Relaxed structures: Fm-3m Ag(110) on Pna21 BeSiN2(010)

6 cells of Ag(110) on 3 of BeSiN2(010), with [1-1-2] along [100]; the film is strained by −0.6% and −0.9% in the plane and +0.8% along its normal. The learned potential PET-MAD placed the film on the substrate, for up to three pairs of terminations. DFT then relaxed up to 6 Å on each side of the interface, with the rest of the substrate held and the rest of the film rigid, and the same atoms of each slab alone.

The interface (Ag48Be36N72Si36), relaxed in r2SCAN+rVV10:
192
Lattice="0 4.9695 0 -14.0166 0 0 0 0 40.96" pbc="T T F"
N -13.432 2.895 6.58
N -8.76 2.895 6.58
N -4.087 2.895 6.58
N -11.046 4.52 6.646
N -6.373 4.52 6.646
N -1.701 4.52 6.646
Si -11.831 3.055 6.809
Si -7.159 3.055 6.809
Si -2.487 3.055 6.809
Be -9.44 4.339 6.802
Be -4.768 4.339 6.802
Be -0.096 4.339 6.802
Be -14.013 2.042 7.92
Be -9.341 2.042 7.92
Be -4.668 2.042 7.92
N -13.422 0.374 8.02
Si -11.676 0.424 7.992
N -8.75 0.374 8.02
Si -7.004 0.424 7.992
N -4.078 0.374 8.02
Si -2.332 0.424 7.992
N -11.097 2.042 7.969
N -6.425 2.042 7.969
N -1.753 2.042 7.969
N -11.092 4.585 9.437
N -6.42 4.585 9.437
N -1.748 4.585 9.437
N -13.448 2.905 9.472
Be -11.687 2.905 9.493
N -8.776 2.905 9.472
Be -7.014 2.905 9.493
N -4.103 2.905 9.472
Be -2.342 2.905 9.493
Si -14.013 4.543 9.463
Si -9.341 4.543 9.463
Si -4.669 4.543 9.463
N -13.452 0.425 10.865
Be -11.679 0.41 10.878
N -8.78 0.425 10.865
Be -7.007 0.41 10.878
N -4.108 0.425 10.865
Be -2.335 0.41 10.878
Si -14.014 2.063 10.879
N -11.09 2.091 10.896
Si -9.342 2.063 10.879
N -6.418 2.091 10.896
Si -4.669 2.063 10.879
N -1.746 2.091 10.896
N -13.426 2.878 12.297
Si -11.678 2.907 12.314
N -8.754 2.878 12.297
Si -7.006 2.907 12.314
N -4.082 2.878 12.297
Si -2.333 2.907 12.314
N -11.116 4.547 12.332
N -6.444 4.547 12.332
N -1.772 4.547 12.332
Be -14.015 4.559 12.315
Be -9.343 4.559 12.315
Be -4.671 4.559 12.315
Si -11.678 0.422 13.748
Si -7.006 0.422 13.748
Si -2.333 0.422 13.748
Be -14.015 2.075 13.747
N -11.116 2.062 13.73
Be -9.343 2.075 13.747
N -6.444 2.062 13.73
Be -4.671 2.075 13.747
N -1.772 2.062 13.73
N -13.426 0.394 13.765
N -8.754 0.394 13.765
N -4.082 0.394 13.765
N -13.452 2.907 15.201
Be -11.679 2.895 15.185
N -8.78 2.907 15.201
Be -7.007 2.895 15.185
N -4.108 2.907 15.201
Be -2.335 2.895 15.185
Si -14.014 4.548 15.184
Si -9.342 4.548 15.184
Si -4.669 4.548 15.184
N -11.09 4.576 15.166
N -6.418 4.576 15.166
N -1.746 4.576 15.166
N -13.452 0.422 16.6
Be -11.679 0.41 16.616
N -8.78 0.422 16.6
Be -7.007 0.41 16.616
N -4.108 0.422 16.6
Be -2.335 0.41 16.616
Si -14.014 2.063 16.618
N -11.09 2.091 16.635
Si -9.342 2.063 16.618
N -6.418 2.091 16.635
Si -4.669 2.063 16.618
N -1.746 2.091 16.635
N -13.425 2.879 18.034
N -8.755 2.876 18.043
N -4.086 2.882 18.039
Be 0.001 4.556 18.043
Si -11.674 2.903 18.055
Si -7.007 2.905 18.06
Si -2.337 2.911 18.052
N -11.109 4.542 18.051
N -6.443 4.547 18.069
Be -9.339 4.554 18.056
Be -4.675 4.56 18.053
N -1.773 4.55 18.06
N -13.428 0.384 19.471
Si -11.675 0.419 19.451
N -8.754 0.386 19.505
Si -7.008 0.426 19.478
N -4.088 0.402 19.494
Si -2.337 0.435 19.463
Be -14.015 2.063 19.467
N -11.113 2.057 19.463
Be -9.348 2.068 19.512
N -6.447 2.068 19.477
Be -4.681 2.08 19.496
N -1.77 2.073 19.463
N -13.426 2.917 20.935
Si -14.005 4.538 20.909
Si -9.339 4.548 20.944
N -11.083 4.563 20.875
N -6.421 4.584 20.921
Si -4.67 4.57 20.934
N -1.737 4.598 20.898
Be -11.675 2.903 20.984
N -8.788 2.913 20.998
Be -7.028 2.908 20.999
N -4.101 2.939 20.965
Be -2.334 2.94 20.978
Be -11.749 0.575 22.042
Be -7.117 0.593 22.123
Be -2.391 0.637 22.105
N -13.365 0.429 22.24
N -8.754 0.446 22.324
N -4.011 0.479 22.281
Si -0.031 1.985 22.254
N -1.705 2.083 22.316
N -11.116 2.035 22.351
N -6.413 2.035 22.356
Si -9.418 2.058 22.43
Si -4.699 2.092 22.39
Ag -3.609 3.869 23.987
Ag -7.674 2.758 24.221
Ag -9.907 4.412 24.238
Ag -12.382 1.489 24.355
Ag -0.872 2.992 24.4
Ag -5.372 1.128 24.645
Ag -10.002 2.002 25.674
Ag -12.394 3.874 25.675
Ag -7.73 0.29 25.827
Ag -0.736 0.439 25.75
Ag -3.071 1.95 25.83
Ag -5.484 3.605 25.919
Ag -3.047 4.485 27.148
Ag -12.377 1.287 27.18
Ag -7.772 2.791 27.239
Ag -0.712 2.9 27.205
Ag -10.11 4.517 27.167
Ag -5.422 1.126 27.358
Ag -7.793 0.332 28.706
Ag -0.712 0.385 28.665
Ag -10.092 2.036 28.665
Ag -3.042 2.014 28.678
Ag -5.396 3.644 28.733
Ag -12.416 3.704 28.671
Ag -12.416 1.188 30.116
Ag -5.408 1.188 30.116
Ag -7.744 2.845 30.116
Ag -0.735 2.845 30.116
Ag -10.08 4.501 30.116
Ag -3.071 4.501 30.116
Ag -7.743 0.358 31.553
Ag -0.735 0.358 31.553
Ag -10.079 2.014 31.553
Ag -3.071 2.014 31.553
Ag -12.415 3.671 31.553
Ag -5.407 3.671 31.553
Ag -12.416 1.185 33.053
Ag -5.407 1.185 33.053
Ag -7.744 2.841 33.053
Ag -0.735 2.841 33.053
Ag -10.08 4.498 33.053
Ag -3.071 4.498 33.053
Ag -7.746 0.355 34.396
Ag -0.738 0.355 34.396
Ag -10.082 2.012 34.396
Ag -3.074 2.012 34.396
Ag -12.418 3.668 34.396
Ag -5.41 3.668 34.396

The strained slab of Fm-3m Ag(110) alone (Ag48), relaxed in r2SCAN+rVV10:
48
Lattice="0 4.9695 0 -14.0166 0 0 0 0 23.04" pbc="T T F"
Ag -12.423 1.176 6.51
Ag -5.415 1.179 6.509
Ag -7.75 2.834 6.51
Ag -0.74 2.836 6.51
Ag -10.084 4.493 6.509
Ag -3.077 4.493 6.509
Ag -7.748 0.35 7.859
Ag -0.741 0.351 7.857
Ag -10.086 2.008 7.854
Ag -3.076 2.008 7.854
Ag -12.419 3.662 7.855
Ag -5.412 3.665 7.855
Ag -12.423 1.18 9.362
Ag -5.413 1.184 9.361
Ag -7.75 2.839 9.361
Ag -0.742 2.838 9.361
Ag -10.088 4.495 9.362
Ag -3.079 4.493 9.36
Ag -7.751 0.354 10.795
Ag -0.744 0.354 10.794
Ag -10.087 2.011 10.795
Ag -3.079 2.01 10.795
Ag -12.424 3.666 10.796
Ag -5.415 3.669 10.794
Ag -12.422 1.181 12.251
Ag -5.414 1.181 12.251
Ag -7.75 2.837 12.251
Ag -0.741 2.837 12.251
Ag -10.086 4.494 12.251
Ag -3.078 4.494 12.251
Ag -7.749 0.35 13.689
Ag -0.741 0.35 13.689
Ag -10.085 2.007 13.689
Ag -3.077 2.007 13.689
Ag -12.421 3.663 13.689
Ag -5.413 3.663 13.689
Ag -12.422 1.177 15.188
Ag -5.413 1.177 15.188
Ag -7.75 2.834 15.188
Ag -0.741 2.834 15.188
Ag -10.086 4.49 15.188
Ag -3.077 4.49 15.188
Ag -7.752 0.348 16.531
Ag -0.744 0.348 16.531
Ag -10.088 2.004 16.531
Ag -3.08 2.004 16.531
Ag -12.424 3.661 16.531
Ag -5.416 3.661 16.531

The interface (Ag48Be36N72Si36), relaxed in r2SCAN+rVV10:
192
Lattice="0 4.9695 0 -14.0166 0 0 0 0 40.96" pbc="T T F"
N -13.398 0.455 6.634
N -8.725 0.455 6.634
N -4.053 0.455 6.634
N -11.029 2.101 6.569
N -6.357 2.101 6.569
N -1.684 2.101 6.569
Si -11.762 0.672 6.823
Si -7.089 0.672 6.823
Si -2.417 0.672 6.823
Be -9.466 1.942 6.778
Be -4.794 1.942 6.778
Be -0.122 1.942 6.778
Be -11.666 2.931 7.923
Be -6.993 2.931 7.923
Be -2.321 2.931 7.923
N -13.445 2.904 8.014
N -8.773 2.904 8.014
N -4.101 2.904 8.014
Si -14.007 4.538 7.976
Si -9.334 4.538 7.976
Si -4.662 4.538 7.976
N -11.081 4.565 7.965
N -6.409 4.565 7.965
N -1.736 4.565 7.965
N -13.457 0.411 9.424
N -8.784 0.411 9.424
N -4.112 0.411 9.424
Si -14.013 2.058 9.448
Si -9.341 2.058 9.448
Si -4.669 2.058 9.448
Be -11.682 0.413 9.482
Be -7.01 0.413 9.482
Be -2.338 0.413 9.482
N -11.086 2.089 9.462
N -6.414 2.089 9.462
N -1.741 2.089 9.462
N -13.423 2.878 10.855
Si -11.678 2.907 10.87
N -8.751 2.878 10.855
Si -7.006 2.907 10.87
N -4.079 2.878 10.855
Si -2.333 2.907 10.87
N -11.116 4.547 10.888
N -6.444 4.547 10.888
N -1.772 4.547 10.888
Be -14.015 4.559 10.871
Be -9.343 4.559 10.871
Be -4.671 4.559 10.871
N -13.426 0.394 12.321
Si -11.678 0.422 12.304
N -8.754 0.394 12.321
Si -7.006 0.422 12.304
N -4.082 0.394 12.321
Si -2.333 0.422 12.304
Be -14.015 2.075 12.303
N -11.116 2.062 12.286
Be -9.343 2.075 12.303
N -6.444 2.062 12.286
Be -4.671 2.075 12.303
N -1.772 2.062 12.286
Be -11.679 2.895 13.74
Be -7.007 2.895 13.74
Be -2.335 2.895 13.74
Si -14.014 4.548 13.739
Si -9.342 4.548 13.739
Si -4.669 4.548 13.739
N -11.09 4.576 13.722
N -6.418 4.576 13.722
N -1.746 4.576 13.722
N -13.452 2.907 13.757
N -8.78 2.907 13.757
N -4.108 2.907 13.757
N -13.452 0.422 15.155
Be -11.679 0.41 15.172
N -8.78 0.422 15.155
Be -7.007 0.41 15.172
N -4.108 0.422 15.155
Be -2.335 0.41 15.172
Si -14.014 2.063 15.173
N -11.09 2.091 15.19
Si -9.342 2.063 15.173
N -6.418 2.091 15.19
Si -4.669 2.063 15.173
N -1.746 2.091 15.19
N -13.426 2.878 16.591
Si -11.678 2.907 16.609
N -8.754 2.878 16.591
Si -7.006 2.907 16.609
N -4.082 2.878 16.591
Si -2.333 2.907 16.609
N -11.116 4.547 16.626
N -6.444 4.547 16.626
N -1.772 4.547 16.626
Be -14.015 4.559 16.61
Be -9.343 4.559 16.61
Be -4.671 4.559 16.61
Si -11.678 0.421 18.044
Si -7.005 0.422 18.041
N -4.08 0.397 18.045
Si -2.329 0.423 18.046
N -11.118 2.063 18.03
Be -9.348 2.07 18.034
N -6.444 2.062 18.026
Be -4.668 2.073 18.037
N -1.771 2.065 18.032
Be -0.003 2.073 18.043
N -13.426 0.394 18.061
N -8.755 0.393 18.054
Si -4.667 4.543 19.449
N -13.462 2.896 19.498
Be -11.691 2.896 19.485
N -8.785 2.892 19.484
Be -7.007 2.899 19.461
N -4.111 2.901 19.483
Be -2.34 2.9 19.497
Si -9.346 4.536 19.458
Si -0.001 4.542 19.47
N -11.093 4.571 19.458
N -6.417 4.574 19.452
N -1.745 4.575 19.462
N -13.456 0.42 20.911
N -8.764 0.411 20.891
N -4.086 0.43 20.867
Si -9.347 2.041 20.91
N -6.406 2.072 20.937
Si -4.656 2.06 20.922
Si -0.018 2.057 20.931
Be -11.681 0.408 20.959
Be -6.99 0.438 20.955
Be -2.33 0.413 20.966
N -11.092 2.071 20.952
N -1.758 2.079 20.979
Be -9.44 4.418 22.113
Be -4.75 4.452 22.067
Be -0.151 4.45 22.132
Si -7.017 3.054 22.221
N -8.713 2.93 22.252
N -4.078 2.935 22.281
N -13.421 2.95 22.281
N -11.033 4.541 22.31
N -6.336 4.574 22.296
Si -11.682 2.958 22.356
Si -2.366 2.966 22.393
N -1.754 4.557 22.366
Ag -10.713 1.121 23.951
Ag -2.859 0.583 24.173
Ag -0.663 2.247 24.271
Ag -7.862 1.966 24.397
Ag -5.507 3.662 24.398
Ag -12.298 3.823 24.674
Ag -3.059 2.997 25.63
Ag -5.383 1.201 25.673
Ag -7.802 4.555 25.797
Ag -0.722 4.669 25.811
Ag -10.059 2.939 25.873
Ag -12.514 1.354 25.953
Ag -3.118 0.465 27.144
Ag -10.097 0.443 27.196
Ag -7.733 2.071 27.23
Ag -0.814 2.181 27.237
Ag -5.394 3.735 27.202
Ag -12.468 3.829 27.38
Ag -5.427 1.278 28.684
Ag -10.082 2.941 28.706
Ag -3.115 2.941 28.674
Ag -7.747 4.585 28.69
Ag -0.823 4.64 28.709
Ag -12.447 1.319 28.754
Ag -10.111 0.468 30.135
Ag -3.103 0.468 30.135
Ag -7.775 2.124 30.135
Ag -0.767 2.124 30.135
Ag -12.447 3.781 30.135
Ag -5.439 3.781 30.135
Ag -12.448 1.294 31.572
Ag -5.44 1.294 31.572
Ag -10.112 2.95 31.572
Ag -3.104 2.95 31.572
Ag -7.776 4.607 31.572
Ag -0.767 4.607 31.572
Ag -10.111 0.464 33.072
Ag -3.103 0.464 33.072
Ag -7.775 2.121 33.072
Ag -0.767 2.121 33.072
Ag -12.447 3.777 33.072
Ag -5.439 3.777 33.072
Ag -12.445 1.291 34.414
Ag -5.437 1.291 34.414
Ag -10.109 2.948 34.414
Ag -3.101 2.948 34.414
Ag -7.773 4.604 34.414
Ag -0.765 4.604 34.414
